Relaxed structures: P-3m1 CaZn2As2(0001) on R3m InSe(0001)

1 cell of CaZn2As2(0001) on 1 of InSe(0001), with [1-210] along [1-210]; the film is strained by −2.7% and −2.7% in the plane and +1.7% along its normal. The learned potential PET-MAD placed the film on the substrate, for up to three pairs of terminations. DFT then relaxed up to 6 Å on each side of the interface, with the rest of the substrate held and the rest of the film rigid, and the same atoms of each slab alone.

The interface (8 As, 4 Ca, 6 In, 6 Se and 8 Zn atoms), relaxed in r2SCAN+rVV10:
32
Lattice="4.022 0 0 -2.011 3.4832 0 0 0 64" pbc="T T F"
Se 0.005 0.006 6.511
In 0.005 2.328 7.784
In 0 2.322 10.579
Se 0 0 11.85
Se 0 2.322 14.954
In 2.011 1.161 16.224
In 2.011 1.161 19.012
Se 0 2.322 20.282
Se 2.011 1.161 23.386
In -2.01 3.483 24.643
In -2.005 3.477 27.435
Se 2.015 1.155 28.709
Zn 2.015 1.15 31.419
As 0.007 2.309 31.998
Ca 2.016 3.47 33.881
As 2.018 1.147 35.733
Zn 0.01 2.306 36.529
Zn 2.021 1.145 38.32
As 0.009 2.307 39.131
Ca -2.002 3.467 40.965
As 2.021 1.145 42.799
Zn 0.01 2.306 43.61
Zn 2.021 1.145 45.401
As 0.009 2.307 46.213
Ca -2.002 3.467 48.047
As 2.021 1.145 49.88
Zn 0.01 2.306 50.691
Zn 2.021 1.145 52.482
As 0.009 2.306 53.291
Ca -2.004 3.47 55.12
As 2.019 1.144 57.081
Zn 0.008 2.308 57.508

The strained slab of P-3m1 CaZn2As2(0001) alone (8 As, 4 Ca and 8 Zn atoms), relaxed in r2SCAN+rVV10:
20
Lattice="4.022 0 0 -2.011 3.4832 0 0 0 40.32" pbc="T T F"
Zn 2.018 1.145 7.16
As 0.005 2.306 7.581
Ca 2.017 3.467 9.549
As 2.019 1.143 11.376
Zn 0.008 2.305 12.181
Zn 2.019 1.143 13.972
As 0.008 2.305 14.784
Ca 2.019 3.466 16.618
As 2.019 1.143 18.451
Zn 0.008 2.305 19.262
Zn 2.019 1.143 21.053
As 0.008 2.305 21.865
Ca 2.019 3.466 23.699
As 2.019 1.143 25.533
Zn 0.008 2.305 26.344
Zn 2.019 1.143 28.135
As 0.008 2.304 28.943
Ca 2.017 3.469 30.772
As 2.018 1.143 32.733
Zn 0.007 2.306 33.16
